Relaxed structures from a DFT study of atomic N adsorbed on Si-terminated tetragonal MoSi2(112) precovered with 16.9 Si per nm²

They can include metastable forms and reference structures, such as a clean host or a free molecule. Learned potentials proposed many of the starting structures, and made any amorphous part.

A slab (Mo24NSi81), relaxed in rev-vdW-DF2 with the first 48 atoms held:
106
Lattice="12.8556 0 0 -3.222 9.6417 0 0 0 25" pbc="T T F"
Si 3.178 3.18 6
Si 9.606 3.18 6
Si -0.039 6.394 6
Si 6.389 6.394 6
Si 3.172 9.608 6
Si 9.6 9.608 6
Si 5.609 2.397 6.673
Si 12.036 2.397 6.673
Si 2.392 5.611 6.673
Si 8.82 5.611 6.673
Si -0.825 8.825 6.673
Si 5.603 8.825 6.673
Mo 1.581 1.583 7.321
Mo 8.009 1.583 7.321
Mo 4.793 4.797 7.321
Mo 11.22 4.797 7.321
Mo 1.576 8.011 7.321
Mo 8.004 8.011 7.321
Si 3.982 0.769 7.968
Si 10.41 0.769 7.968
Si 0.765 3.983 7.968
Si 7.193 3.983 7.968
Si 3.977 7.197 7.968
Si 10.404 7.197 7.968
Si 3.196 3.199 8.641
Si 9.624 3.199 8.641
Si -0.02 6.413 8.641
Si 6.407 6.413 8.641
Si 3.191 9.627 8.641
Si 9.619 9.627 8.641
Mo 5.597 2.385 9.289
Mo 12.024 2.385 9.289
Mo 2.38 5.599 9.289
Mo 8.808 5.599 9.289
Mo -0.836 8.813 9.289
Mo 5.591 8.813 9.289
Si 1.57 1.571 9.937
Si 7.997 1.571 9.937
Si 4.781 4.785 9.937
Si 11.209 4.785 9.937
Si 1.564 7.999 9.937
Si 7.992 7.999 9.937
Si 4 0.787 10.609
Si 10.428 0.787 10.609
Si 0.784 4.001 10.609
Si 7.212 4.001 10.609
Si 3.995 7.215 10.609
Si 10.423 7.215 10.609
Mo 3.185 3.184 11.292
Mo 9.605 3.182 11.288
Mo -0.008 6.386 11.299
Mo 6.41 6.421 11.297
Mo 3.162 9.631 11.27
Mo 9.617 9.633 11.265
Si 5.579 2.416 11.886
Si 12.02 2.409 11.898
Si 2.38 5.603 11.917
Si -0.808 8.778 11.903
Si 5.596 8.82 11.928
Si 8.839 5.583 11.998
Si 1.631 7.973 12.511
Si 8.033 8.075 12.496
Si 1.591 1.592 12.554
Si 7.996 1.601 12.607
Si 4.787 4.83 12.623
Si 11.16 4.781 12.737
Mo 10.404 0.845 13.222
Mo 7.119 3.989 13.218
Mo -2.358 7.254 13.191
Mo 3.996 7.25 13.171
Mo 4.061 0.737 13.295
Mo 0.819 3.945 13.283
Si 6.758 6.419 13.8
Si 3.177 9.556 13.774
Si 9.475 9.583 13.824
Si 3.224 3.143 13.854
Si 9.447 3.191 13.886
Si 0.041 6.368 13.881
Si -1.177 9.34 14.437
Si 11.64 2.907 14.546
Si 2.903 5.374 14.534
Si 5.951 2.179 14.623
Si 5.373 9.461 14.657
Si 1.114 8.324 15.033
Si 8.761 7.364 15.07
Si 1.21 2.462 15.407
Si 6.041 4.708 15.496
Si 5.296 7.022 15.562
Si 7.83 9.627 15.619
Si -1.675 6.515 15.652
Si 3.451 1.565 15.794
Si 8.202 3.862 15.918
Si 0.512 4.857 15.957
Si 3.085 7.607 16.2
Si -0.815 8.588 16.611
Si -0.277 1.261 16.928
Si 6.811 2.143 16.878
Si 4.651 3.349 16.916
Si 11.654 3.465 16.92
Si 2.638 5.339 16.933
Si 4.386 9.558 16.891
Si 9.87 5.122 17.061
Si 6.428 8.424 17.166
Si 8.945 7.277 17.695
N 7.385 7.565 18.232
Si -2.435 9.14 18.236

A slab (Mo24NSi81), relaxed in rev-vdW-DF2 with the first 48 atoms held:
106
Lattice="12.8556 0 0 -3.222 9.6417 0 0 0 25" pbc="T T F"
Si 3.178 3.18 6
Si 9.606 3.18 6
Si -0.039 6.394 6
Si 6.389 6.394 6
Si 3.172 9.608 6
Si 9.6 9.608 6
Si 5.609 2.397 6.673
Si 12.036 2.397 6.673
Si 2.392 5.611 6.673
Si 8.82 5.611 6.673
Si -0.825 8.825 6.673
Si 5.603 8.825 6.673
Mo 1.581 1.583 7.321
Mo 8.009 1.583 7.321
Mo 4.793 4.797 7.321
Mo 11.22 4.797 7.321
Mo 1.576 8.011 7.321
Mo 8.004 8.011 7.321
Si 3.982 0.769 7.968
Si 10.41 0.769 7.968
Si 0.765 3.983 7.968
Si 7.193 3.983 7.968
Si 3.977 7.197 7.968
Si 10.404 7.197 7.968
Si 3.196 3.199 8.641
Si 9.624 3.199 8.641
Si -0.02 6.413 8.641
Si 6.407 6.413 8.641
Si 3.191 9.627 8.641
Si 9.619 9.627 8.641
Mo 5.597 2.385 9.289
Mo 12.024 2.385 9.289
Mo 2.38 5.599 9.289
Mo 8.808 5.599 9.289
Mo -0.836 8.813 9.289
Mo 5.591 8.813 9.289
Si 1.57 1.571 9.937
Si 7.997 1.571 9.937
Si 4.781 4.785 9.937
Si 11.209 4.785 9.937
Si 1.564 7.999 9.937
Si 7.992 7.999 9.937
Si 4 0.787 10.609
Si 10.428 0.787 10.609
Si 0.784 4.001 10.609
Si 7.212 4.001 10.609
Si 3.995 7.215 10.609
Si 10.423 7.215 10.609
Mo 3.178 3.183 11.275
Mo 9.607 3.181 11.29
Mo -0.007 6.386 11.33
Mo 6.422 6.413 11.284
Mo 3.149 9.629 11.28
Mo 9.613 9.636 11.267
Si 5.585 2.414 11.883
Si 12.012 2.415 11.91
Si 2.38 5.59 11.923
Si -0.811 8.79 11.892
Si 5.587 8.819 11.929
Si 8.832 5.577 11.995
Si 1.602 1.604 12.526
Si 1.652 7.963 12.529
Si 8.008 8.07 12.475
Si 7.978 1.591 12.595
Si 4.787 4.823 12.605
Si 11.164 4.8 12.761
Mo 10.37 0.844 13.22
Mo 7.112 3.98 13.218
Mo 4.026 7.218 13.15
Mo -2.365 7.271 13.212
Mo 4.041 0.793 13.308
Mo 0.828 3.925 13.344
Si 3.258 3.172 13.791
Si 6.671 6.401 13.784
Si 3.147 9.501 13.81
Si 9.426 9.583 13.818
Si 9.435 3.171 13.872
Si 0.087 6.469 13.923
Si -1.186 9.234 14.41
Si 5.967 2.145 14.625
Si 11.621 2.982 14.583
Si 2.876 5.376 14.576
Si 5.35 9.423 14.694
Si 8.698 7.333 14.998
Si 1.198 1.973 15.224
Si 1.225 8.55 15.247
Si 5.956 4.582 15.516
Si 11.037 0.039 15.601
Si 5.186 6.889 15.612
Si -1.6 6.523 15.708
Si 3.551 1.429 15.87
Si 8.184 3.848 15.876
Si 0.413 4.911 15.914
Si 3.071 7.578 16.436
Si -1.095 8.699 16.705
N 0.547 9.46 16.698
Si 6.927 2.046 16.849
Si 11.624 3.493 16.937
Si -0.376 1.286 16.977
Si 9.812 5.128 17.032
Si 2.545 5.29 16.955
Si 6.548 8.256 17.011
Si 4.478 9.461 16.998
Si 4.763 3.169 17.079
Si 8.791 7.316 17.424
Si -2.703 9.135 18.357

A slab (Mo24NSi81), relaxed in rev-vdW-DF2 with the first 48 atoms held:
106
Lattice="12.8556 0 0 -3.222 9.6417 0 0 0 25" pbc="T T F"
Si 3.178 3.18 6
Si 9.606 3.18 6
Si -0.039 6.394 6
Si 6.389 6.394 6
Si 3.172 9.608 6
Si 9.6 9.608 6
Si 5.609 2.397 6.673
Si 12.036 2.397 6.673
Si 2.392 5.611 6.673
Si 8.82 5.611 6.673
Si -0.825 8.825 6.673
Si 5.603 8.825 6.673
Mo 1.581 1.583 7.321
Mo 8.009 1.583 7.321
Mo 4.793 4.797 7.321
Mo 11.22 4.797 7.321
Mo 1.576 8.011 7.321
Mo 8.004 8.011 7.321
Si 3.982 0.769 7.968
Si 10.41 0.769 7.968
Si 0.765 3.983 7.968
Si 7.193 3.983 7.968
Si 3.977 7.197 7.968
Si 10.404 7.197 7.968
Si 3.196 3.199 8.641
Si 9.624 3.199 8.641
Si -0.02 6.413 8.641
Si 6.407 6.413 8.641
Si 3.191 9.627 8.641
Si 9.619 9.627 8.641
Mo 5.597 2.385 9.289
Mo 12.024 2.385 9.289
Mo 2.38 5.599 9.289
Mo 8.808 5.599 9.289
Mo -0.836 8.813 9.289
Mo 5.591 8.813 9.289
Si 1.57 1.571 9.937
Si 7.997 1.571 9.937
Si 4.781 4.785 9.937
Si 11.209 4.785 9.937
Si 1.564 7.999 9.937
Si 7.992 7.999 9.937
Si 4 0.787 10.609
Si 10.428 0.787 10.609
Si 0.784 4.001 10.609
Si 7.212 4.001 10.609
Si 3.995 7.215 10.609
Si 10.423 7.215 10.609
Mo 3.181 3.174 11.264
Mo 9.599 3.182 11.286
Mo 0 6.385 11.328
Mo 6.39 6.434 11.313
Mo 3.169 9.605 11.281
Mo 9.618 9.629 11.25
Si 5.582 2.412 11.886
Si 12.029 2.426 11.886
Si 2.383 5.602 11.898
Si -0.812 8.774 11.908
Si 5.61 8.835 11.898
Si 8.823 5.578 12.005
Si 8.021 8.069 12.474
Si 1.582 1.595 12.552
Si 7.995 1.605 12.62
Si 4.782 4.791 12.629
Si 1.631 7.963 12.567
Si 11.161 4.788 12.73
Mo 10.432 0.876 13.192
Mo 7.121 3.999 13.207
Mo -2.397 7.25 13.178
Mo 4.058 0.707 13.318
Mo 0.848 3.973 13.299
Mo 4.076 7.285 13.316
Si 3.228 3.068 13.834
Si 6.578 6.459 13.826
Si 3.196 9.578 13.77
Si 9.471 9.595 13.783
Si 9.471 3.2 13.884
Si -0.006 6.36 13.967
Si 2.925 5.307 14.386
Si -1.228 9.336 14.433
Si 11.675 2.937 14.545
Si 6 2.15 14.608
Si 5.469 9.436 14.578
Si 8.662 7.38 14.992
Si 0.954 8.329 15.168
Si 1.242 2.552 15.492
Si 6.138 4.615 15.49
Si 11.086 0.07 15.588
Si -1.819 6.588 15.659
Si 3.412 1.49 15.776
Si 8.298 3.819 15.918
Si 3.132 7.901 15.896
Si 5.306 6.756 16.005
Si 0.676 4.858 16.085
Si -0.951 8.652 16.641
Si 2.98 5.03 16.737
Si 4.545 9.64 16.749
Si 4.675 3.22 16.823
Si 6.883 2.155 16.894
Si -1.181 3.545 16.919
Si -0.299 1.317 16.959
N 3.764 6.607 16.972
Si 9.853 5.133 17.106
Si 6.578 8.396 17.132
Si 8.895 7.391 17.442
Si -2.555 9.194 18.362

A slab (Mo24NSi81), relaxed in rev-vdW-DF2 with the first 48 atoms held:
106
Lattice="12.8556 0 0 -3.222 9.6417 0 0 0 25" pbc="T T F"
Si 3.178 3.18 6
Si 9.606 3.18 6
Si -0.039 6.394 6
Si 6.389 6.394 6
Si 3.172 9.608 6
Si 9.6 9.608 6
Si 5.609 2.397 6.673
Si 12.036 2.397 6.673
Si 2.392 5.611 6.673
Si 8.82 5.611 6.673
Si -0.825 8.825 6.673
Si 5.603 8.825 6.673
Mo 1.581 1.583 7.321
Mo 8.009 1.583 7.321
Mo 4.793 4.797 7.321
Mo 11.22 4.797 7.321
Mo 1.576 8.011 7.321
Mo 8.004 8.011 7.321
Si 3.982 0.769 7.968
Si 10.41 0.769 7.968
Si 0.765 3.983 7.968
Si 7.193 3.983 7.968
Si 3.977 7.197 7.968
Si 10.404 7.197 7.968
Si 3.196 3.199 8.641
Si 9.624 3.199 8.641
Si -0.02 6.413 8.641
Si 6.407 6.413 8.641
Si 3.191 9.627 8.641
Si 9.619 9.627 8.641
Mo 5.597 2.385 9.289
Mo 12.024 2.385 9.289
Mo 2.38 5.599 9.289
Mo 8.808 5.599 9.289
Mo -0.836 8.813 9.289
Mo 5.591 8.813 9.289
Si 1.57 1.571 9.937
Si 7.997 1.571 9.937
Si 4.781 4.785 9.937
Si 11.209 4.785 9.937
Si 1.564 7.999 9.937
Si 7.992 7.999 9.937
Si 4 0.787 10.609
Si 10.428 0.787 10.609
Si 0.784 4.001 10.609
Si 7.212 4.001 10.609
Si 3.995 7.215 10.609
Si 10.423 7.215 10.609
Mo 3.184 3.187 11.289
Mo 9.606 3.179 11.28
Mo -0.003 6.382 11.302
Mo 6.408 6.425 11.311
Mo 3.162 9.621 11.264
Mo 9.618 9.639 11.256
Si 5.577 2.408 11.885
Si 12.024 2.412 11.894
Si 2.382 5.606 11.924
Si -0.807 8.778 11.906
Si 5.596 8.82 11.926
Si 8.844 5.579 11.998
Si 1.629 7.968 12.542
Si 8.031 8.075 12.477
Si 1.593 1.597 12.553
Si 7.987 1.587 12.606
Si 4.791 4.833 12.637
Si 11.168 4.792 12.717
Mo 10.407 0.86 13.211
Mo 7.121 3.975 13.206
Mo -2.361 7.257 13.165
Mo 4.013 7.261 13.21
Mo 4.056 0.724 13.29
Mo 0.822 3.951 13.291
Si 3.24 3.142 13.845
Si 6.81 6.392 13.82
Si 3.173 9.542 13.782
Si 9.465 9.555 13.807
Si 9.447 3.186 13.863
Si 0.019 6.397 13.907
Si 11.631 2.972 14.549
Si 2.905 5.361 14.532
Si -1.197 9.378 14.463
Si 5.981 2.14 14.604
Si 5.423 9.415 14.627
Si 8.762 7.384 15.078
Si 1.045 8.37 15.112
Si 1.224 2.429 15.351
Si 6.074 4.647 15.497
Si 11.094 0.09 15.59
Si -1.765 6.489 15.636
Si 5.385 6.95 15.625
Si 3.471 1.6 15.77
Si 8.223 3.77 15.893
Si 0.513 4.899 15.934
Si 3.131 7.59 16.064
Si -0.952 8.538 16.633
Si 4.458 9.502 16.836
Si -0.25 1.331 16.927
Si 6.839 2.064 16.854
Si 11.683 3.492 16.922
Si 2.651 5.364 16.919
Si 4.705 3.307 16.95
Si 9.865 5.025 17.081
Si 6.582 8.4 17.095
Si 8.856 7.478 17.676
N 9.236 5.978 18.318
Si -2.488 9.29 18.333

A slab (Mo24NSi81), relaxed in rev-vdW-DF2 with the first 48 atoms held:
106
Lattice="12.8556 0 0 -3.222 9.6417 0 0 0 25" pbc="T T F"
Si 3.178 3.18 6
Si 9.606 3.18 6
Si -0.039 6.394 6
Si 6.389 6.394 6
Si 3.172 9.608 6
Si 9.6 9.608 6
Si 5.609 2.397 6.673
Si 12.036 2.397 6.673
Si 2.392 5.611 6.673
Si 8.82 5.611 6.673
Si -0.825 8.825 6.673
Si 5.603 8.825 6.673
Mo 1.581 1.583 7.321
Mo 8.009 1.583 7.321
Mo 4.793 4.797 7.321
Mo 11.22 4.797 7.321
Mo 1.576 8.011 7.321
Mo 8.004 8.011 7.321
Si 3.982 0.769 7.968
Si 10.41 0.769 7.968
Si 0.765 3.983 7.968
Si 7.193 3.983 7.968
Si 3.977 7.197 7.968
Si 10.404 7.197 7.968
Si 3.196 3.199 8.641
Si 9.624 3.199 8.641
Si -0.02 6.413 8.641
Si 6.407 6.413 8.641
Si 3.191 9.627 8.641
Si 9.619 9.627 8.641
Mo 5.597 2.385 9.289
Mo 12.024 2.385 9.289
Mo 2.38 5.599 9.289
Mo 8.808 5.599 9.289
Mo -0.836 8.813 9.289
Mo 5.591 8.813 9.289
Si 1.57 1.571 9.937
Si 7.997 1.571 9.937
Si 4.781 4.785 9.937
Si 11.209 4.785 9.937
Si 1.564 7.999 9.937
Si 7.992 7.999 9.937
Si 4 0.787 10.609
Si 10.428 0.787 10.609
Si 0.784 4.001 10.609
Si 7.212 4.001 10.609
Si 3.995 7.215 10.609
Si 10.423 7.215 10.609
Mo 3.184 3.182 11.293
Mo 9.603 3.185 11.284
Mo -0.01 6.38 11.302
Mo 6.415 6.423 11.303
Mo 3.16 9.629 11.271
Mo 9.626 9.635 11.278
Si 5.581 2.414 11.881
Si 12.011 2.411 11.901
Si 2.383 5.598 11.916
Si -0.809 8.779 11.899
Si 5.591 8.824 11.939
Si 8.833 5.584 11.997
Si 1.614 1.594 12.515
Si 1.633 7.967 12.513
Si 8.015 8.086 12.481
Si 7.997 1.595 12.597
Si 4.78 4.822 12.624
Si 11.147 4.789 12.736
Mo 10.387 0.849 13.209
Mo 7.112 3.99 13.213
Mo 4 7.235 13.162
Mo -2.354 7.263 13.218
Mo 4.062 0.725 13.298
Mo 0.82 3.932 13.309
Si 6.709 6.429 13.802
Si 3.205 9.549 13.768
Si 9.461 9.58 13.84
Si 3.233 3.13 13.878
Si 9.421 3.173 13.887
Si 0.06 6.377 13.867
Si -1.141 9.263 14.448
Si 2.888 5.368 14.536
Si 5.975 2.14 14.592
Si 11.612 2.96 14.559
Si 5.379 9.507 14.77
Si 8.721 7.35 15.021
Si 1.191 8.294 15.049
Si 1.143 2.081 15.186
Si 6.006 4.688 15.458
Si 5.275 7.016 15.605
Si 7.828 9.626 15.608
Si -1.627 6.469 15.683
Si 3.428 1.492 15.799
Si 8.145 3.793 15.922
Si 0.425 4.865 15.889
Si 3.091 7.582 16.389
Si -0.816 8.578 16.642
Si 4.508 3.404 16.831
Si 6.676 2.128 16.898
Si 11.647 3.453 16.924
Si 2.566 5.292 16.918
Si -0.331 1.251 16.95
Si 9.823 5.07 17.023
Si 4.377 9.577 17.063
Si 6.659 8.206 17.217
Si 8.876 7.261 17.449
Si -2.545 9.082 18.229
N 5.594 9.115 18.151

A slab (Mo24Si81), relaxed in rev-vdW-DF2 with the first 48 atoms held:
105
Lattice="12.8556 0 0 -3.222 9.6417 0 0 0 25" pbc="T T F"
Si 3.178 3.18 6
Si 9.606 3.18 6
Si -0.039 6.394 6
Si 6.389 6.394 6
Si 3.172 9.608 6
Si 9.6 9.608 6
Si 5.609 2.397 6.673
Si 12.036 2.397 6.673
Si 2.392 5.611 6.673
Si 8.82 5.611 6.673
Si -0.825 8.825 6.673
Si 5.603 8.825 6.673
Mo 1.581 1.583 7.321
Mo 8.009 1.583 7.321
Mo 4.793 4.797 7.321
Mo 11.22 4.797 7.321
Mo 1.576 8.011 7.321
Mo 8.004 8.011 7.321
Si 3.982 0.769 7.968
Si 10.41 0.769 7.968
Si 0.765 3.983 7.968
Si 7.193 3.983 7.968
Si 3.977 7.197 7.968
Si 10.404 7.197 7.968
Si 3.196 3.199 8.641
Si 9.624 3.199 8.641
Si -0.02 6.413 8.641
Si 6.407 6.413 8.641
Si 3.191 9.627 8.641
Si 9.619 9.627 8.641
Mo 5.597 2.385 9.289
Mo 12.024 2.385 9.289
Mo 2.38 5.599 9.289
Mo 8.808 5.599 9.289
Mo -0.836 8.813 9.289
Mo 5.591 8.813 9.289
Si 1.57 1.571 9.937
Si 7.997 1.571 9.937
Si 4.781 4.785 9.937
Si 11.209 4.785 9.937
Si 1.564 7.999 9.937
Si 7.992 7.999 9.937
Si 4 0.787 10.609
Si 10.428 0.787 10.609
Si 0.784 4.001 10.609
Si 7.212 4.001 10.609
Si 3.995 7.215 10.609
Si 10.423 7.215 10.609
Mo 3.181 3.183 11.292
Mo 9.602 3.18 11.288
Mo -0.009 6.383 11.307
Mo 6.419 6.42 11.292
Mo 3.159 9.628 11.272
Mo 9.621 9.638 11.281
Si 5.576 2.41 11.883
Si 12.013 2.413 11.903
Si 2.382 5.599 11.919
Si -0.809 8.782 11.906
Si 5.591 8.822 11.926
Si 8.831 5.582 11.994
Si 1.614 1.6 12.524
Si 1.638 7.969 12.518
Si 8.009 8.081 12.475
Si 7.986 1.596 12.593
Si 4.779 4.819 12.614
Si 11.149 4.79 12.736
Mo 10.386 0.846 13.225
Mo 7.107 3.983 13.217
Mo 4.018 7.236 13.156
Mo -2.359 7.263 13.213
Mo 4.056 0.726 13.302
Mo 0.816 3.94 13.316
Si 6.69 6.415 13.789
Si 3.181 9.529 13.778
Si 9.463 9.568 13.826
Si 3.233 3.152 13.875
Si 9.425 3.173 13.883
Si 0.044 6.395 13.879
Si 2.884 5.384 14.542
Si -1.154 9.293 14.479
Si 5.982 2.133 14.603
Si 11.613 2.967 14.563
Si 5.383 9.424 14.7
Si 8.694 7.347 14.997
Si 1.156 8.322 15.074
Si 1.161 2.135 15.208
Si 6.007 4.66 15.483
Si 11.06 0.055 15.613
Si 5.219 6.957 15.604
Si -1.673 6.492 15.68
Si 3.454 1.553 15.79
Si 8.174 3.819 15.904
Si 0.416 4.901 15.9
Si 3.068 7.606 16.389
Si -0.842 8.569 16.668
Si 6.786 2.107 16.883
Si 4.609 3.347 16.937
Si 11.633 3.489 16.921
Si 2.555 5.317 16.931
Si -0.316 1.293 16.964
Si 9.801 5.108 17.048
Si 6.541 8.316 17.049
Si 4.438 9.532 16.958
Si 8.816 7.32 17.425
Si -2.572 9.109 18.263
